Relaxed structures: Fm-3m LiCl(100) on Immm CsS(101)

6 cells of LiCl(100) on 2 of CsS(101), with [011] along [010]; the film is strained by +2.0% and −4.8% in the plane and +1.1% along its normal. The learned potential PET-MAD placed the film on the substrate, for up to three pairs of terminations. DFT then relaxed up to 6 Å on each side of the interface, with the rest of the substrate held and the rest of the film rigid, and the same atoms of each slab alone.

The interface (48 Cl, 20 Cs, 48 Li and 20 S atoms), relaxed in r2SCAN+rVV10:
136
Lattice="4.2618 5.9651 0 -8.349 5.9651 0 0 0 56" pbc="T T F"
Cs -6.675 4.771 7.401
Cs -0.369 4.771 7.401
S 1.467 2.15 8.52
S -3.601 3.867 8.505
S 2.705 3.867 8.505
S -0.577 8.115 8.52
Cs -1.696 1.216 9.673
Cs -3.74 7.181 9.673
Cs -4.605 3.295 11.768
Cs 1.7 3.295 11.768
S -1.478 2.35 12.951
S -4.746 6.602 12.951
S 1.559 6.602 12.951
S -3.522 8.315 12.951
Cs -7.921 5.659 14.127
Cs -1.615 5.659 14.127
Cs -2.521 1.801 16.22
Cs -4.564 7.766 16.22
S 0.61 0.858 17.395
S -2.658 5.11 17.395
S 3.648 5.11 17.395
S -1.434 6.823 17.395
Cs -5.832 4.167 18.57
Cs 0.473 4.167 18.57
Cs -0.432 0.309 20.663
Cs -2.476 6.274 20.663
S -0.569 3.618 21.839
S -5.651 5.331 21.839
S 0.655 5.331 21.839
S -2.613 9.583 21.839
Cs -5.794 8.646 23.036
Cs 0.513 8.641 23.059
Cs -6.628 4.791 25.129
Cs -0.321 4.794 25.124
S -3.463 3.848 26.317
S -5.529 9.823 26.3
S -6.784 8.119 26.371
S -0.475 8.13 26.438
Cs -3.647 7.156 27.21
Cs -1.607 1.201 27.37
Li -0.427 9.209 30.363
Cl 0.504 1.75 30.545
Cl -2.234 3.735 30.511
Cl 2.671 4.783 30.538
Cl -5.013 5.763 30.454
Cl -0.104 6.724 30.518
Cl -2.911 8.709 30.47
Li 0.223 4.246 30.639
Li -5.407 8.262 30.622
Li -2.542 6.209 30.743
Li -3.215 11.204 30.655
Li 2.318 7.239 30.848
Li -5.032 5.726 33.048
Li 0.55 1.773 33.085
Li -2.264 3.755 33.075
Cl 0.207 4.254 33.133
Li 2.667 4.735 33.081
Cl -2.576 6.241 33.143
Li -0.124 6.754 33.076
Cl -5.349 8.225 33.115
Li -2.881 8.736 33.052
Cl -0.443 9.226 33.094
Cl -3.219 11.209 33.125
Cl 2.34 7.234 33.196
Cl 0.539 1.766 35.691
Cl -2.244 3.754 35.691
Li 0.212 4.251 35.691
Cl 2.669 4.748 35.691
Cl -5.027 5.743 35.691
Li -2.571 6.24 35.691
Cl -0.114 6.737 35.691
Li 2.343 7.234 35.691
Li -5.354 8.228 35.691
Cl -2.897 8.725 35.691
Li -0.44 9.222 35.691
Li -3.223 11.211 35.691
Li 0.539 1.766 38.258
Li -2.244 3.754 38.258
Cl 0.212 4.251 38.258
Li 2.669 4.748 38.258
Li -5.027 5.743 38.258
Cl -2.571 6.24 38.258
Li -0.114 6.737 38.258
Cl 2.343 7.234 38.258
Cl -5.354 8.228 38.258
Li -2.897 8.725 38.258
Cl -0.44 9.222 38.258
Cl -3.223 11.211 38.258
Cl 0.539 1.766 40.826
Cl -2.244 3.754 40.826
Li 0.212 4.251 40.826
Cl 2.669 4.748 40.826
Cl -5.027 5.743 40.826
Li -2.571 6.24 40.826
Cl -0.114 6.737 40.826
Li 2.343 7.234 40.826
Li -5.354 8.228 40.826
Cl -2.897 8.725 40.826
Li -0.44 9.222 40.826
Li -3.223 11.211 40.826
Li 0.539 1.766 43.394
Li -2.244 3.754 43.394
Cl 0.212 4.251 43.394
Li 2.669 4.748 43.394
Li -5.027 5.743 43.394
Cl -2.571 6.24 43.394
Li -0.114 6.737 43.394
Cl 2.343 7.234 43.394
Cl -5.354 8.228 43.394
Li -2.897 8.725 43.394
Cl -0.44 9.222 43.394
Cl -3.223 11.211 43.394
Cl 0.538 1.765 45.933
Cl -2.245 3.754 45.933
Cl 2.669 4.748 45.933
Cl -5.028 5.742 45.933
Cl -0.114 6.736 45.933
Cl -2.897 8.725 45.933
Li 0.22 4.258 46.001
Li -2.563 6.246 46.001
Li 2.351 7.24 46.001
Li -5.346 8.234 46.001
Li -0.432 9.228 46.001
Li -3.215 11.217 46.001
Li 0.541 1.77 48.378
Li -2.242 3.759 48.378
Li 2.672 4.753 48.378
Li -5.025 5.747 48.378
Li -0.111 6.741 48.378
Li -2.894 8.729 48.378
Cl 0.215 4.252 48.556
Cl -2.568 6.24 48.556
Cl 2.346 7.234 48.556
Cl -5.351 8.229 48.556
Cl -0.437 9.223 48.556
Cl -3.22 11.211 48.556

The strained slab of Fm-3m LiCl(100) alone (48 Cl and 48 Li atoms), relaxed in r2SCAN+rVV10:
96
Lattice="4.2618 5.9651 0 -8.349 5.9651 0 0 0 32" pbc="T T F"
Cl 0.544 1.774 6.986
Cl -2.244 3.76 6.989
Cl 2.674 4.753 6.985
Cl -5.023 5.751 6.985
Cl -0.111 6.739 6.988
Cl -2.891 8.735 6.983
Li 0.218 4.26 7.172
Li -2.564 6.251 7.172
Li 2.347 7.246 7.174
Li -5.352 8.238 7.169
Li -0.439 9.234 7.176
Li -3.218 11.219 7.171
Li 0.544 1.777 9.532
Li -2.243 3.762 9.532
Li 2.671 4.755 9.53
Li -5.026 5.75 9.526
Li -0.111 6.743 9.531
Li -2.891 8.736 9.528
Cl 0.216 4.257 9.608
Cl -2.567 6.245 9.611
Cl 2.346 7.239 9.61
Cl -5.35 8.236 9.609
Cl -0.436 9.229 9.609
Cl -3.219 11.22 9.608
Cl 0.541 1.772 12.151
Cl -2.242 3.76 12.151
Li 0.215 4.257 12.151
Cl 2.672 4.755 12.151
Cl -5.025 5.749 12.151
Li -2.568 6.246 12.151
Cl -0.111 6.743 12.151
Li 2.346 7.24 12.151
Li -5.351 8.234 12.151
Cl -2.894 8.731 12.151
Li -0.437 9.228 12.151
Li -3.22 11.217 12.151
Li 0.541 1.772 14.719
Li -2.242 3.76 14.719
Cl 0.215 4.257 14.719
Li 2.672 4.755 14.719
Li -5.025 5.749 14.719
Cl -2.568 6.246 14.719
Li -0.111 6.743 14.719
Cl 2.346 7.24 14.719
Cl -5.351 8.234 14.719
Li -2.894 8.731 14.719
Cl -0.437 9.228 14.719
Cl -3.22 11.217 14.719
Cl 0.541 1.772 17.287
Cl -2.242 3.76 17.287
Li 0.215 4.257 17.287
Cl 2.672 4.755 17.287
Cl -5.025 5.749 17.287
Li -2.568 6.246 17.287
Cl -0.111 6.743 17.287
Li 2.346 7.24 17.287
Li -5.351 8.234 17.287
Cl -2.894 8.731 17.287
Li -0.437 9.228 17.287
Li -3.22 11.217 17.287
Li 0.541 1.772 19.855
Li -2.242 3.76 19.855
Cl 0.215 4.257 19.855
Li 2.672 4.755 19.855
Li -5.025 5.749 19.855
Cl -2.568 6.246 19.855
Li -0.111 6.743 19.855
Cl 2.346 7.24 19.855
Cl -5.351 8.234 19.855
Li -2.894 8.731 19.855
Cl -0.437 9.228 19.855
Cl -3.22 11.217 19.855
Cl 0.541 1.771 22.394
Cl -2.242 3.76 22.394
Cl 2.672 4.754 22.394
Cl -5.025 5.748 22.394
Cl -0.111 6.742 22.394
Cl -2.894 8.731 22.394
Li 0.223 4.264 22.461
Li -2.56 6.252 22.461
Li 2.354 7.246 22.461
Li -5.343 8.24 22.461
Li -0.429 9.234 22.461
Li -3.212 11.223 22.461
Li 0.544 1.776 24.838
Li -2.239 3.765 24.838
Li 2.675 4.759 24.838
Li -5.022 5.753 24.838
Li -0.108 6.747 24.838
Li -2.891 8.736 24.838
Cl 0.218 4.258 25.017
Cl -2.565 6.246 25.017
Cl 2.349 7.24 25.017
Cl -5.348 8.235 25.017
Cl -0.434 9.229 25.017
Cl -3.217 11.217 25.017
